Relaxed point defects in LiInMg6S8 (Fm-3m)

Each is one defect in a periodic cell, named by the atoms that it adds and removes. Nearby atoms may have rearranged, and its site needn't be the most stable one. Unless it was free, the lattice is the bulk crystal's, which may come from another functional.

In in place of one S atom (In5Li4Mg24S31, charge -1), loosely relaxed in r2SCAN:
64
Lattice="0 10.4564 0 -10.4564 0 0 0 0 10.4564" pbc="T T T"
S -2.598 5.218 0.004
S -5.177 7.65 0.028
Mg -2.64 7.818 0.019
S -0.019 7.807 0.031
Mg -7.744 7.681 0.201
S -7.834 2.493 2.484
Mg -5.213 2.548 2.55
Mg -10.447 2.556 2.551
S -2.6 2.585 2.601
Mg -7.833 5.143 2.628
S -10.443 5.18 2.605
S -5.225 5.181 2.635
Mg -2.614 5.19 2.618
Mg -10.432 7.807 2.634
Mg -5.186 7.821 2.621
S -2.585 7.802 2.638
Mg -2.644 10.419 2.622
S -0.017 10.411 2.631
S -7.814 7.693 2.749
Mg -7.758 10.244 2.753
S -5.184 10.415 2.784
Mg -7.836 2.632 5.138
S -10.444 2.607 5.176
S -5.232 2.637 5.188
Mg -2.617 2.614 5.195
Li -10.455 5.222 5.225
S -7.851 5.225 5.221
In -5.219 5.218 5.215
S -2.599 5.227 5.225
Mg -2.608 7.833 5.248
Li -5.188 10.447 5.218
S -2.602 10.448 5.22
S -7.887 10.452 5.228
In -0.049 10.45 5.217
S -10.437 7.84 5.262
Mg -7.83 7.817 5.299
S -5.221 7.801 5.265
S -5.169 0.032 7.669
Mg -7.746 0.216 7.694
S -7.833 2.756 7.687
Mg -2.646 0.015 7.815
S -0.064 0.036 7.8
Mg -5.198 2.624 7.819
S -2.605 2.645 7.794
Mg 0.001 2.64 7.803
Mg -2.613 5.243 7.838
S -10.443 5.268 7.837
Mg -7.837 5.304 7.812
S -5.232 5.258 7.8
S -2.6 7.835 7.851
Mg -10.447 7.896 7.889
Mg -5.209 7.897 7.899
S -7.833 7.965 7.957
Mg -7.761 2.741 10.23
Li -0.367 0.023 10.437
Mg -2.651 2.625 10.422
S -0.064 2.638 10.409
S -5.176 2.767 10.411
S -7.885 5.212 10.445
In -0.047 5.226 10.449
In -8.13 10.437 10.447
Li -5.19 5.217 10.451
In -5.387 10.44 10.45
S -2.745 10.444 10.454

In in place of one S atom (In5Li4Mg24S31, charge +2, atomic moments summing to 0.6 μB), loosely relaxed in r2SCAN:
64
Lattice="0 10.4564 0 -10.4564 0 0 0 0 10.4564" pbc="T T T"
S -10.358 2.503 0.005
S -2.561 5.216 0.005
In -0.006 5.233 0.006
Mg -7.744 7.597 0.008
S -10.388 7.913 0.003
Li -0.734 10.422 0.262
S -7.806 2.565 2.547
S -10.408 -0.001 2.588
S -5.28 0.003 2.599
Mg -10.428 2.616 2.628
Mg -5.179 2.623 2.612
S -2.572 2.591 2.608
S -10.412 5.22 2.584
Mg -7.809 5.227 2.639
S -5.215 5.233 2.613
Mg -2.594 5.225 2.624
Mg -10.435 7.832 2.627
Mg -5.189 7.842 2.61
S -7.819 7.886 2.556
S -2.578 7.859 2.6
Mg -2.691 10.453 2.643
Mg -7.782 10.452 2.808
S -7.846 0.002 5.195
Li -5.188 0.004 5.195
S -10.398 2.581 5.238
Mg -7.797 2.64 5.216
S -5.208 2.627 5.222
Mg -2.583 2.622 5.232
Li -10.438 5.224 5.235
S -7.818 5.226 5.231
In -5.182 5.233 5.217
S -2.572 5.229 5.224
Mg -7.805 7.815 5.216
S -5.212 7.837 5.219
Mg -2.587 7.83 5.232
S -10.406 7.869 5.239
In -0.004 10.452 5.228
S -2.562 10.45 5.253
Mg -7.647 0.007 7.548
S -5.188 0.005 7.779
Mg -10.416 2.621 7.837
Mg -5.16 2.626 7.827
Mg -7.793 5.227 7.813
S -5.207 5.23 7.825
Mg -2.581 5.226 7.832
Mg -10.424 7.829 7.841
Mg -5.17 7.838 7.828
S -7.791 2.55 7.893
S -2.552 2.609 7.852
S -10.393 5.221 7.881
S -2.563 7.844 7.86
S -7.799 7.914 7.896
S -10.335 10.453 7.944
Mg -2.619 10.455 7.86
In -8.756 0.015 10.31
In -5.45 0.028 10.402
S -2.871 -0.001 10.447
S -5.217 2.656 10.445
S -7.851 5.225 10.447
Li -5.19 5.239 10.448
S -5.257 7.837 10.447
Mg -2.645 2.608 10.454
Mg -7.696 2.856 10.455
Mg -2.661 7.837 10.455

In in place of one Li atom (In5Li3Mg24S32, charge +2), relaxed in r2SCAN:
64
Lattice="0 10.4564 0 -10.4564 0 0 0 0 10.4564" pbc="T T T"
S -2.576 5.222 0
S -5.229 7.875 0
S -7.85 2.602 2.596
Mg -5.227 2.626 2.624
S -2.603 2.597 2.601
Mg -7.826 5.226 2.624
S -5.224 5.228 2.607
Mg -2.626 5.224 2.625
S -0.001 5.222 2.574
S -7.856 7.849 2.601
Mg -5.229 7.825 2.626
S -2.603 7.85 2.6
S -10.455 10.452 2.573
S -5.229 10.451 2.574
Mg -10.455 2.653 2.651
Mg -0.001 7.794 2.657
Mg -7.798 10.454 2.651
Mg -2.658 10.451 2.656
S -7.875 0.002 5.22
S -10.45 2.576 5.22
Mg -7.824 2.627 5.222
S -5.226 2.61 5.226
Mg -2.625 2.626 5.225
Li -10.455 5.225 5.224
S -7.844 5.226 5.226
In -5.227 5.227 5.225
S -2.61 5.228 5.223
Mg -7.826 7.827 5.224
S -5.224 7.844 5.224
Mg -2.626 7.825 5.226
S 0 7.875 5.228
In -10.454 10.454 5.223
Li -5.226 10.455 5.224
S -2.576 10.451 5.228
Mg -7.793 0.001 7.791
S -7.85 2.602 7.848
Mg -5.225 2.628 7.823
S -2.598 2.603 7.848
Mg -10.452 2.658 7.791
Mg -7.824 5.228 7.824
S -5.226 5.226 7.843
Mg -2.624 5.226 7.825
Mg -10.454 7.798 7.796
Mg -5.227 7.827 7.826
S -7.85 7.854 7.847
Mg -2.652 10.454 7.796
S -10.451 0 7.871
S -5.221 0.002 7.872
S -10.449 5.23 7.873
S -2.604 7.849 7.853
S -10.451 2.575 10.45
S -5.221 2.576 10.449
Mg -7.792 2.659 10.449
S -7.875 5.23 10.449
S -7.875 0 10.45
Mg -2.652 2.654 10.453
In -10.454 5.225 10.452
Li -5.226 5.227 10.453
Mg -7.797 7.799 10.452
Mg -2.657 7.793 10.455
S -10.454 7.874 10.454
In -10.454 10.453 10.451
In -5.228 10.454 10.452
S -2.577 10.452 10.454

In in place of one Li atom (In5Li3Mg24S32, charge +1, atomic moments summing to 0.7 μB), loosely relaxed in r2SCAN:
64
Lattice="0 10.4564 0 -10.4564 0 0 0 0 10.4564" pbc="T T T"
S -7.843 0 0.001
S -10.45 2.608 -0.001
S -5.223 2.611 -0.001
S -5.218 7.837 0.001
S -10.449 0.001 2.605
S -7.853 2.603 2.601
Mg -5.231 2.622 2.622
S -2.611 2.605 2.601
S -10.448 5.233 2.611
Mg -7.824 5.224 2.623
S -5.218 5.226 2.614
Mg -2.616 5.227 2.618
S -7.852 7.845 2.599
Mg -5.23 7.83 2.622
S -2.608 7.849 2.596
S -5.219 10.455 2.609
Mg -0.002 2.66 2.658
Mg -0.002 7.797 2.662
Mg -7.791 10.452 2.659
Mg -2.654 10.454 2.662
S -7.844 0 5.232
S -10.448 2.609 5.231
Mg -7.825 2.624 5.224
S -5.218 2.617 5.227
Mg -2.615 2.618 5.222
S -7.844 5.227 5.226
In -5.238 5.227 5.221
S -2.624 5.226 5.226
Li -0.003 5.225 5.224
S -10.448 7.839 5.226
Mg -7.826 7.831 5.221
S -5.218 7.836 5.229
Mg -2.614 7.834 5.22
Li -5.227 10.455 5.223
S -2.613 10.455 5.226
In -0.001 10.451 5.215
S -10.45 0 7.826
S -5.222 0 7.833
S -7.856 2.6 7.845
Mg -5.233 2.62 7.832
S -2.612 2.603 7.842
Mg -0.003 2.664 7.795
S -10.448 5.227 7.834
Mg -7.827 5.222 7.829
S -5.218 5.228 7.832
Mg -2.612 5.225 7.834
S -7.854 7.844 7.841
Mg -5.231 7.835 7.834
S -2.61 7.845 7.841
Mg -0.002 7.794 7.792
Mg -7.786 10.451 7.796
Mg -2.657 10.452 7.792
Mg -2.654 2.664 10.45
In -0.002 5.218 10.448
Mg -7.786 7.797 10.449
Mg -2.657 7.793 10.448
In -5.235 10.451 10.447
S -2.621 0.002 10.455
Mg -7.789 2.661 10.451
S -7.842 5.228 10.455
Li -5.228 5.225 10.452
S -2.617 5.232 10.455
S -10.448 7.83 10.455
In -10.454 10.454 10.451

In in place of one Mg atom (In5Li4Mg23S32, charge +1), loosely relaxed in r2SCAN:
64
Lattice="0 10.4564 0 -10.4564 0 0 0 0 10.4564" pbc="T T T"
S -7.836 0.003 0.003
S -2.62 0.005 0.003
S -5.231 2.612 0.005
S -0.004 2.626 0.006
S -7.859 5.221 0.002
S -2.591 5.217 0.005
S -0.001 7.847 0.005
S -5.231 7.851 0.006
S -5.234 0.004 2.601
S -0.005 0.011 2.616
In -10.454 2.613 2.607
S -7.849 2.622 2.598
Mg -5.229 2.613 2.611
S -2.605 2.612 2.612
S -5.228 5.217 2.603
S -0.002 5.211 2.595
Mg -7.812 5.259 2.611
Mg -2.647 5.261 2.611
S -7.855 7.843 2.605
Mg -5.229 7.837 2.614
S -2.604 7.847 2.602
Mg -0.003 7.84 2.61
Mg -7.818 10.429 2.609
Mg -2.648 10.427 2.611
S -7.864 0.008 5.214
Mg -7.817 2.613 5.247
S -5.234 2.619 5.22
S -0.006 2.607 5.206
S -7.839 5.218 5.222
In -5.23 5.237 5.217
S -2.621 5.215 5.217
Li -0.002 5.257 5.25
Mg -7.839 7.838 5.224
S -5.229 7.839 5.222
Mg -2.622 7.832 5.225
S -0.004 7.841 5.217
Li -5.234 10.451 5.226
S -2.597 10.454 5.22
Mg -2.648 2.608 5.25
In -0.001 10.424 5.256
S -5.23 0.004 7.837
S -0.005 0.004 7.839
S -7.853 2.613 7.834
Mg -5.227 2.61 7.841
S -2.602 2.62 7.832
Mg 0 2.611 7.835
Mg -7.842 5.236 7.838
S -5.233 5.219 7.823
Mg -2.62 5.235 7.835
S -0.002 5.215 7.829
S -7.844 7.847 7.828
Mg -5.23 7.842 7.84
S -2.614 7.842 7.837
Mg 0 7.839 7.841
Mg -7.84 10.451 7.84
Mg -2.622 10.454 7.843
Mg -7.815 2.614 10.417
Mg -2.648 2.611 10.417
Li -5.225 5.236 10.44
In -10.452 5.266 10.413
Mg -7.841 7.843 10.439
Mg -2.62 7.844 10.444
Li -0.001 10.441 10.428
In -5.228 10.454 10.44

In in place of one Mg atom (In5Li4Mg23S32, charge -1), relaxed in r2SCAN:
64
Lattice="0 10.4564 0 -10.4564 0 0 0 0 10.4564" pbc="T T T"
S -7.668 2.605 2.614
Mg -5.23 2.616 2.609
S -2.79 2.621 2.603
In 0.001 2.617 2.604
Mg -7.838 5.23 2.609
Mg -2.632 5.24 2.603
S -5.234 5.263 2.611
S -0.011 5.396 2.601
S -7.811 7.836 2.608
Mg -5.228 7.841 2.61
S -2.645 7.848 2.606
Mg -0.002 7.842 2.606
S -10.451 10.29 2.615
Mg -7.832 10.445 2.614
S -5.229 10.422 2.598
Mg -2.624 10.451 2.606
S -2.614 0 5.218
Mg -7.832 2.611 5.231
Mg -2.627 2.614 5.229
S -7.835 5.229 5.224
In -5.224 5.221 5.216
S -2.618 5.226 5.219
Li 0 5.241 5.238
Mg -7.846 7.845 5.22
S -5.231 7.834 5.238
Mg -2.615 7.84 5.218
S -0.002 7.844 5.249
In -10.448 10.455 5.223
S -7.832 10.454 5.227
Li -5.223 10.455 5.22
S -5.231 2.617 5.256
S -10.453 2.608 5.386
Mg -2.616 0.004 7.835
Mg -10.455 2.613 7.835
S -7.81 2.609 7.84
Mg -5.225 2.615 7.834
S -2.641 2.617 7.835
Mg -7.849 5.223 7.84
S -5.235 5.242 7.829
Mg -2.62 5.227 7.833
S -0.006 5.255 7.838
S -7.833 7.838 7.836
Mg -5.23 7.845 7.84
S -2.625 7.844 7.836
Mg 0 7.843 7.833
S -5.231 10.447 7.836
S -0.003 10.429 7.835
Mg -7.845 10.454 7.837
S -0.014 2.617 10.282
In -5.228 0 10.448
Mg -7.84 2.617 10.446
S -5.236 2.607 10.415
Mg -2.631 2.616 10.44
Li -5.235 5.227 10.449
S -2.623 5.231 10.443
S -5.231 7.846 10.442
S -0.003 7.836 10.417
Li 0 10.45 10.442
S -7.835 0.003 10.454
S -2.62 0 10.45
S -7.842 5.229 10.454
In -0.005 5.225 10.454
Mg -7.846 7.844 10.451
Mg -2.617 7.842 10.453

In in place of one Mg atom (In5Li4Mg23S32, charge -2, atomic moments summing to 0.6 μB), loosely relaxed in r2SCAN:
64
Lattice="0 10.4564 0 -10.4564 0 0 0 0 10.4564" pbc="T T T"
S -7.825 5.214 0.003
S -7.659 2.608 2.617
Mg -5.233 2.612 2.607
S -2.807 2.625 2.597
In -0.006 2.61 2.61
Mg -7.834 5.236 2.613
Mg -2.623 5.238 2.605
S -5.232 5.257 2.595
S -10.454 5.415 2.626
S -7.811 7.847 2.605
Mg -5.234 7.837 2.611
S -2.659 7.842 2.606
Mg -0.006 7.846 2.61
S -10.452 10.273 2.583
S -5.216 10.418 2.616
Mg -7.832 10.451 2.611
Mg -2.613 10.453 2.611
Li -5.229 0.003 5.219
S -2.644 0.007 5.218
In -0.004 0.003 5.212
Mg -7.83 2.611 5.23
Mg -2.614 2.612 5.224
S -7.862 5.23 5.223
In -5.24 5.229 5.214
S -2.612 5.226 5.231
Li -0.006 5.234 5.227
Mg -7.84 7.838 5.219
Mg -2.606 7.847 5.216
S -5.225 7.856 5.241
S -7.815 10.446 5.233
S -5.216 2.607 5.258
S -10.447 7.825 5.254
S -10.451 2.635 5.407
Mg -7.839 0.006 7.84
Mg -2.607 0.006 7.833
S -7.815 2.621 7.834
Mg -5.236 2.606 7.839
S -2.659 2.616 7.835
Mg -0.007 2.613 7.836
Mg -7.844 5.229 7.838
S -5.219 5.238 7.845
Mg -2.605 5.229 7.843
S 0.001 5.249 7.816
S -7.844 7.844 7.839
Mg -5.236 7.838 7.835
S -2.63 7.85 7.83
Mg -0.007 7.838 7.841
S -10.447 10.428 7.848
S -5.226 10.432 7.822
S -10.453 2.596 10.265
In -5.239 0.011 10.449
Li -0.005 -0.001 10.444
Mg -7.833 2.604 10.445
S -5.231 2.629 10.417
Mg -2.622 2.615 10.44
S -2.654 5.231 10.445
In -0.015 5.232 10.447
S -5.222 7.836 10.433
Mg -2.607 7.834 10.449
S -0.001 7.862 10.426
S -7.861 10.449 10.446
Li -5.237 5.229 10.451
Mg -7.847 7.835 10.452
S -2.611 10.445 10.453

Mg in place of one Li atom (In8Li7Mg49S64, charge +1), relaxed in r2SCAN:
128
Lattice="-10.4564 0 10.4564 0 10.4564 10.4564 -10.4564 10.4564 0" pbc="T T T"
Mg 0.001 0 -0.001
Mg -2.632 2.633 -0.001
Li -5.227 5.228 0
Mg -7.823 7.823 0
Mg -2.632 0 2.632
Mg -5.228 2.617 2.617
S -2.61 2.612 2.61
Mg 0.001 2.633 2.633
Mg -7.838 5.227 2.617
S -5.23 5.228 2.617
Mg -2.617 5.229 2.618
Mg -10.455 7.823 2.633
S -7.845 7.847 2.61
Mg -5.226 7.838 2.618
S -10.457 10.456 2.583
Mg -7.822 10.456 2.633
Li -5.227 0 5.228
Mg -7.838 2.617 5.226
S -5.227 2.616 5.228
Mg -2.617 2.617 5.229
Li -10.455 5.228 5.228
S -7.839 5.228 5.226
In -5.227 5.228 5.228
S -2.616 5.227 5.231
Li 0.001 5.228 5.228
Mg -7.838 7.838 5.229
S -5.227 7.839 5.228
Mg -2.617 7.838 5.226
S -10.455 7.858 5.226
S -13.054 10.456 5.223
S -7.856 10.456 5.228
Li -5.227 10.456 5.228
S -10.456 13.055 5.225
In -10.455 10.456 5.263
Mg -7.823 0 7.824
Mg -10.456 2.633 7.823
S -7.845 2.612 7.845
Mg -5.226 2.617 7.839
Mg -7.838 5.229 7.838
S -5.225 5.227 7.839
Mg -2.617 5.227 7.839
S -13.069 7.845 7.843
Mg -10.455 7.845 7.845
S -7.842 7.842 7.843
Mg -5.228 7.838 7.838
S -2.61 7.847 7.845
Mg 0.001 7.823 7.823
Mg -13.066 10.456 7.845
Mg -7.844 10.456 7.845
Mg -2.633 10.456 7.823
S -13.068 13.068 7.843
Mg -10.455 13.067 7.845
S -7.843 13.071 7.843
S -10.458 5.226 7.857
S -15.689 10.457 7.858
S -10.452 10.456 7.852
S -5.227 10.457 7.857
S -10.458 15.687 7.858
S -10.455 2.583 10.456
Mg -7.823 2.633 10.456
S -13.054 5.226 10.453
S -7.857 5.225 10.459
Li -5.227 5.228 10.456
In -10.456 5.263 10.456
Mg -13.066 7.845 10.456
Mg -7.845 7.845 10.456
Mg -2.632 7.823 10.456
S -15.686 7.858 10.457
S -10.456 7.852 10.456
S -5.225 7.858 10.456
S -18.329 10.456 10.454
In -15.649 10.456 10.456
S -13.06 10.456 10.459
Li -10.455 10.456 10.456
S -7.851 10.457 10.453
In -5.262 10.456 10.456
S -2.582 10.456 10.458
S -15.687 13.055 10.456
Mg -13.066 13.067 10.456
S -10.455 13.061 10.457
Mg -7.844 13.067 10.456
S -5.225 13.055 10.455
In -10.455 15.65 10.456
S -13.054 15.687 10.454
S -7.857 15.687 10.459
S -10.456 18.33 10.456
S -10.453 5.225 13.054
S -13.068 7.842 13.069
Mg -10.456 7.845 13.067
S -7.843 7.845 13.069
S -15.684 10.456 13.055
Mg -13.067 10.456 13.067
S -10.458 10.457 13.06
Mg -7.845 10.456 13.067
S -5.222 10.456 13.054
S -18.301 13.066 13.067
Mg -15.682 13.074 13.074
S -13.069 13.071 13.069
Mg -10.455 13.067 13.067
S -7.842 13.068 13.069
Mg -18.294 15.686 13.074
S -15.686 15.685 13.073
Mg -13.073 15.683 13.074
S -10.453 15.686 13.054
Mg -15.685 18.295 13.074
S -13.066 18.301 13.067
In -10.456 10.456 15.649
S -10.455 7.858 15.687
S -13.055 10.457 15.685
S -7.857 10.456 15.689
Mg -18.294 13.074 15.685
S -15.683 13.073 15.685
Mg -13.073 13.074 15.683
S -10.456 13.055 15.687
S -18.295 15.685 15.682
In -15.684 15.685 15.684
S -13.072 15.684 15.687
Mg -18.294 18.295 15.683
S -15.684 18.296 15.684
Mg -13.073 18.295 15.685
S -10.454 10.456 18.329
Mg -15.685 13.074 18.295
S -13.066 13.066 18.301
Mg -18.294 15.683 18.295
S -15.681 15.684 18.295
Mg -13.073 15.686 18.295
S -18.301 18.301 18.302
Mg -15.683 18.295 18.295

Mg in place of one In atom (In7Li8Mg49S64, charge -1), relaxed in r2SCAN:
128
Lattice="-10.4564 0 10.4564 0 10.4564 10.4564 -10.4564 10.4564 0" pbc="T T T"
Li -0.001 0 -0.001
S -2.614 2.614 2.612
S -5.232 5.228 2.615
S -7.844 7.845 2.612
S -10.46 10.456 2.616
Mg -7.841 10.459 2.617
S -5.229 2.615 5.228
S -7.841 5.228 5.225
In -5.229 5.228 5.227
S -2.616 5.227 5.231
Mg -7.846 7.844 5.227
S -5.23 7.84 5.228
S -10.459 7.851 5.228
S -13.062 10.454 5.225
In -10.457 10.456 5.228
S -7.852 10.457 5.231
Mg -13.069 13.068 5.228
S -10.456 13.061 5.228
S -7.844 2.614 7.843
Mg -7.846 5.228 7.845
S -5.226 5.227 7.84
S -13.066 7.848 7.846
Mg -10.46 7.839 7.839
S -7.843 7.841 7.843
Mg -5.228 7.844 7.845
S -2.614 7.845 7.842
Mg -13.074 10.452 7.839
S -10.455 10.455 7.839
Mg -7.84 10.459 7.839
Mg -2.618 10.46 7.839
Mg -15.685 13.068 7.844
S -13.069 13.067 7.843
Mg -10.453 13.073 7.839
S -7.849 13.066 7.847
Mg -13.069 15.684 7.844
S -10.462 5.228 7.851
S -15.688 10.455 7.851
S -5.232 10.458 7.851
S -10.459 15.684 7.851
S -10.457 2.616 10.456
S -13.062 5.228 10.451
In -10.457 5.228 10.456
S -7.851 5.227 10.461
Mg -13.074 7.839 10.452
S -10.458 7.839 10.456
Mg -7.84 7.839 10.459
Mg -2.618 7.839 10.459
S -15.686 7.851 10.455
S -5.229 7.851 10.459
S -18.297 10.457 10.454
In -15.685 10.456 10.456
S -13.073 10.455 10.459
Li -10.457 10.455 10.456
S -7.841 10.456 10.453
In -5.229 10.456 10.456
S -2.617 10.456 10.459
Mg -18.297 13.073 10.46
S -15.686 13.061 10.458
Mg -13.074 13.073 10.459
S -10.457 13.072 10.456
Mg -7.84 13.073 10.453
S -5.23 13.061 10.454
Li -15.685 15.684 10.525
S -13.062 15.684 10.455
In -10.457 15.684 10.456
S -7.852 15.684 10.458
S -10.458 18.296 10.456
Mg -13.069 5.228 13.068
S -10.453 5.227 13.061
Mg -15.685 7.844 13.068
S -13.069 7.842 13.068
Mg -10.452 7.839 13.074
S -7.847 7.848 13.065
S -15.683 10.457 13.061
Mg -13.074 10.46 13.073
S -10.46 10.456 13.072
Mg -7.84 10.452 13.073
S -5.227 10.454 13.061
Mg -20.909 13.073 13.073
S -18.303 13.064 13.065
Mg -15.684 13.106 13.107
S -13.065 13.066 13.064
Mg -10.46 13.072 13.073
S -7.843 13.067 13.069
Mg -5.228 13.068 13.068
Mg -18.263 15.684 13.107
S -15.685 15.684 13.088
Mg -13.108 15.684 13.106
S -10.456 15.684 13.061
Mg -7.845 15.684 13.068
Mg -15.683 18.262 13.107
S -13.064 18.302 13.064
Mg -10.46 18.295 13.073
Mg -13.074 20.909 13.073
Mg -13.069 7.844 15.684
S -10.455 7.851 15.685
Li -15.685 10.525 15.684
S -13.062 10.458 15.682
In -10.457 10.456 15.684
S -7.851 10.454 15.687
Mg -18.263 13.106 15.685
S -15.686 13.088 15.684
Mg -13.108 13.107 15.683
S -10.46 13.061 15.684
Mg -7.845 13.068 15.684
Li -20.844 15.684 15.684
S -18.281 15.684 15.685
Mg -15.685 15.684 15.684
S -13.089 15.684 15.684
Li -10.526 15.684 15.684
Mg -18.263 18.262 15.685
S -15.686 18.28 15.685
Mg -13.108 18.262 15.683
Li -15.685 20.843 15.684
S -10.455 10.456 18.296
Mg -15.686 13.107 18.262
S -13.066 13.064 18.302
Mg -10.461 13.073 18.295
Mg -18.264 15.684 18.263
S -15.686 15.684 18.28
Mg -13.108 15.684 18.262
Mg -20.91 18.296 18.296
S -18.304 18.302 18.304
Mg -15.685 18.262 18.262
Mg -18.297 20.908 18.296
Li -15.685 15.684 20.843
Mg -13.074 13.073 20.908
Mg -18.297 18.296 20.909

Li in place of one Mg atom (In8Li9Mg47S64, charge -1), relaxed in r2SCAN:
128
Lattice="-10.4564 0 10.4564 0 10.4564 10.4564 -10.4564 10.4564 0" pbc="T T T"
Mg -2.586 2.612 0.03
Li -5.227 5.226 0.004
Mg -7.844 7.846 0.004
Mg -2.586 0.03 2.613
Mg -5.212 2.614 2.614
S -2.664 2.617 2.615
Li -0.014 2.605 2.611
Mg -7.838 5.233 2.614
S -5.231 5.235 2.622
Mg -2.584 5.2 2.617
S -7.836 7.843 2.614
Mg -5.228 7.843 2.615
Mg -10.456 7.858 2.624
S -10.458 10.404 2.619
Li -5.227 0.003 5.227
Mg -7.838 2.614 5.232
S -5.228 2.622 5.235
Mg -2.584 2.616 5.201
Li -10.456 5.236 5.236
S -7.838 5.23 5.227
In -5.223 5.228 5.228
S -2.617 5.232 5.234
Li 0 5.202 5.203
Mg -13.067 7.847 5.227
S -10.457 7.849 5.242
Mg -7.846 7.849 5.226
S -5.228 7.839 5.231
Mg -2.613 7.84 5.226
S -13.078 10.454 5.228
In -10.456 10.484 5.204
S -7.836 10.456 5.231
Mg -7.873 13.073 5.199
S -10.456 13.067 5.282
Mg -7.844 0.003 7.846
S -7.835 2.616 7.841
Mg -5.228 2.615 7.842
Mg -13.067 5.227 7.848
S -10.458 5.242 7.85
Mg -7.846 5.226 7.848
S -5.227 5.231 7.838
Mg -2.613 5.227 7.84
Mg -15.685 7.843 7.843
S -13.074 7.845 7.843
Mg -10.456 7.843 7.843
S -7.839 7.841 7.844
Mg -5.228 7.843 7.843
S -2.615 7.846 7.843
Mg 0 7.843 7.843
S -10.455 10.443 7.838
S -15.687 10.455 7.849
Mg -13.067 10.46 7.837
Mg -7.847 10.46 7.837
S -5.23 10.455 7.849
S -13.077 13.07 7.846
Mg -10.457 13.062 7.827
S -7.836 13.073 7.845
Mg -5.228 13.071 7.842
Mg -7.844 15.682 7.84
Mg -10.455 2.624 7.857
S -10.459 15.688 7.854
S -10.458 2.619 10.403
S -10.456 7.838 10.443
S -15.684 13.065 10.448
S -5.23 13.065 10.449
Li -10.456 0.033 10.487
Mg -7.872 2.613 10.488
S -13.076 5.229 10.453
In -10.455 5.204 10.485
S -7.834 5.231 10.456
S -15.685 7.848 10.455
Mg -13.067 7.837 10.46
Mg -7.847 7.838 10.46
S -5.228 7.849 10.455
Mg -2.613 7.846 10.46
S -18.296 10.454 10.451
In -15.69 10.459 10.46
S -13.075 10.456 10.458
Li -10.456 10.451 10.451
S -7.837 10.457 10.454
In -5.222 10.46 10.46
S -2.615 10.453 10.455
Mg -13.075 13.072 10.454
S -10.457 13.081 10.457
Mg -7.838 13.072 10.453
Li -15.686 15.683 10.46
S -13.063 15.687 10.453
In -10.457 15.687 10.455
S -7.85 15.687 10.458
S -10.457 18.289 10.455
Mg -7.874 5.198 13.072
S -10.456 5.282 13.067
S -13.077 7.844 13.072
Mg -10.456 7.827 13.061
S -7.835 7.847 13.071
Mg -5.228 7.842 13.071
S -15.682 10.449 13.065
S -5.227 10.449 13.066
Mg -18.328 10.487 13.069
Mg -13.076 10.453 13.071
S -10.459 10.457 13.081
Mg -7.838 10.454 13.072
S -18.247 13.069 13.072
Mg -15.701 13.071 13.07
S -13.07 13.073 13.072
Mg -10.456 13.071 13.07
S -7.842 13.07 13.071
S -15.687 15.692 13.078
Mg -13.076 15.689 13.069
S -10.454 15.684 13.063
S -13.076 18.296 13.072
Mg -7.844 7.84 15.682
S -10.457 7.854 15.687
Li -15.686 10.46 15.683
S -13.063 10.455 15.684
In -10.456 10.455 15.688
S -7.849 10.456 15.689
S -15.684 13.078 15.692
Mg -13.076 13.07 15.689
S -10.457 13.063 15.684
S -18.296 15.688 15.686
In -15.689 15.683 15.684
S -13.075 15.685 15.687
S -15.685 18.294 15.687
Mg -13.069 10.461 18.302
S -10.455 10.455 18.289
S -13.076 13.07 18.298
S -15.684 15.687 18.295
S -18.297 18.297 18.3
